Relaxed surfaces of CaCO3 (R3m)

Miller indices refer to the conventional cell with roughly a = 5.0 Å, c = 7.8 Å. A slab's termination, or an adsorbate's site, needn't be the most stable one. Unless it was free, the lattice is the bulk crystal's, which may come from another functional.

A (01-12) slab (5 C, 5 Ca and 15 O atoms), relaxed in r2SCAN with the first 8 atoms held:
25
Lattice="3.9088 0 0 0 4.9585 0 0 0 28.0233" pbc="T T F"
O 1.722 2.479 11.742
O 3.46 1.109 13.358
O 3.46 3.849 13.358
C 3.903 0 13.822
Ca 1.667 2.479 14.125
O 0.959 0 14.666
O 2.697 1.37 16.281
O 2.697 3.589 16.281
O 1.127 1.133 7.414
O 1.127 3.826 7.414
C 1.549 0 7.825
Ca 3.213 2.479 8.046
O 2.53 0 8.686
O 0.331 1.369 10.417
O 0.331 3.59 10.417
C 0.763 2.479 10.881
Ca 2.384 0 10.96
C 3.14 2.479 16.724
Ca 0.862 0 16.905
O 0.223 2.479 17.558
O 1.951 1.117 19.41
O 1.951 3.842 19.41
Ca 0.027 2.479 19.815
C 2.431 0 19.85
O 3.436 0 20.634

A (11-20) slab (6 C, 6 Ca and 18 O atoms), relaxed in r2SCAN with the first 12 atoms held:
30
Lattice="3.9088 0 0 1.5273 5.8476 0 0 0 29.6348" pbc="T T F"
O 2.83 2.103 12.208
O 3.594 5.027 12.469
O 0.659 0.488 13.578
Ca 4.623 2.871 13.578
C 3.151 5.492 13.578
O 3.594 5.027 14.687
O 2.83 2.103 14.948
C 2.388 2.568 16.057
O 1.423 3.412 16.057
Ca 5.387 5.795 16.057
O 2.83 2.103 17.166
O 3.594 5.027 17.427
O 2.543 4.166 7.916
O 0.713 0.465 8.573
Ca 4.596 2.894 8.748
C 2.822 5.185 8.665
O 3.674 4.975 9.629
O 2.829 2.019 9.999
C 2.391 2.535 11.088
O 1.434 3.388 11.059
Ca 5.32 5.8 11.054
C 3.155 5.459 18.546
O 0.67 0.465 18.576
Ca 4.556 2.876 18.581
O 3.593 4.943 19.636
O 2.91 2.051 20.006
Ca 5.36 5.818 20.886
C 2.058 2.261 20.97
O 1.476 3.389 21.062
O 1.779 1.243 21.719

A (01-15) slab (14 C, 14 Ca and 42 O atoms), relaxed in r2SCAN with the first 24 atoms held:
70
Lattice="8.0282 0 0 -3.0626 9.4323 0 0 0 25.4968" pbc="T T F"
C 1.162 0.377 10.865
C -0.369 5.094 10.865
O 0.008 0.002 11.274
O -1.524 4.719 11.274
Ca 2.251 3.338 12
Ca 0.72 8.054 12
O 5.497 0.619 12.101
O 4.812 2.729 12.101
O 3.966 5.335 12.101
O 3.281 7.445 12.101
C 4.597 1.493 12.361
C 3.066 6.209 12.361
O 3.442 1.118 12.771
O 1.911 5.834 12.771
Ca 5.685 4.453 13.497
Ca 4.154 9.169 13.497
O 0.903 1.734 13.598
O 0.218 3.844 13.598
O -0.628 6.45 13.598
O -1.313 8.56 13.598
C 0.003 2.608 13.858
C -1.528 7.324 13.858
O 6.876 2.233 14.268
O 5.345 6.949 14.268
O 1.698 2.121 7.29
Ca 0.468 0.095 7.411
O -0.307 9.151 7.543
O 0.509 7.071 7.554
C 0.695 2.837 7.699
C -0.433 7.866 7.721
O 0.72 4.079 7.77
O -0.364 2.14 8.047
O -1.647 7.485 8.04
Ca 3.357 1.532 8.783
O 3.856 8.498 8.831
Ca 1.641 5.75 8.941
O 5.006 3.413 8.978
O 4.066 5.457 9.115
O 5.418 0.643 9.324
C 4.064 4.195 9.319
C 2.719 8.835 9.352
O 2.991 3.669 9.833
O 1.964 7.961 9.892
Ca 5.398 7.06 10.021
Ca 6.759 2.415 10.074
O 1.389 1.608 10.573
O -0.16 6.33 10.593
O 0.54 4.219 10.675
O -0.983 8.928 10.667
Ca 2.68 0.64 14.805
Ca 1.013 5.683 14.891
O 0.972 8.21 15.215
O 4.517 3.996 15.422
C 2.196 8.199 15.578
O 2.886 9.294 15.589
O 2.74 7.071 15.864
C 3.52 3.481 16.014
O 2.431 4.114 16.217
Ca 6.05 2.004 16.429
O -0.895 5.75 16.424
O 3.606 2.249 16.462
Ca 4.849 6.409 16.464
O 1.283 0.416 16.631
O -0.376 3.658 16.972
C -1.176 4.687 17.077
C 0.289 0.039 17.406
Ca 1.371 2.495 17.528
O 5.774 4.566 17.74
O 5.032 8.275 17.667
O 7.626 1.024 17.91

A (12-32) slab (7 C, 7 Ca and 21 O atoms), relaxed in r2SCAN with the first 15 atoms held:
35
Lattice="6.0437 0 0 0.9878 6.2361 0 0 0 26.0594" pbc="T T F"
O 3.738 2.75 11.032
O 0.716 2.542 11.19
C 1.054 1.33 11.429
Ca 1.912 4.566 11.584
O 5.636 4.899 12.021
O 0.716 0.778 12.535
O 3.738 0.571 12.693
C 5.064 5.594 12.932
Ca 4.934 2.595 13.088
O 2.614 2.928 13.524
O 4.726 5.043 14.039
O 1.704 4.836 14.197
C 2.042 3.623 14.436
Ca 1.912 0.624 14.591
O 5.636 0.956 15.028
O 1.209 4.449 7.504
O 5.845 0.306 8.284
C 0.919 5.267 8.412
Ca 0.57 2.509 8.658
O 4.367 2.566 8.935
O 6.666 4.779 9.612
O 3.683 4.555 9.765
C 3.954 3.318 9.892
Ca 3.989 0.248 10.052
O 1.665 0.651 10.538
O 1.793 3.107 15.61
O 4.896 2.917 15.729
C 5.361 1.738 16.018
Ca 5.866 5.08 15.956
O 2.981 0.319 16.514
O 5.427 1.343 17.217
Ca 3.329 2.601 17.484
C 3.869 6.077 17.757
O 4.032 4.803 17.873
O 2.71 0.66 18.685
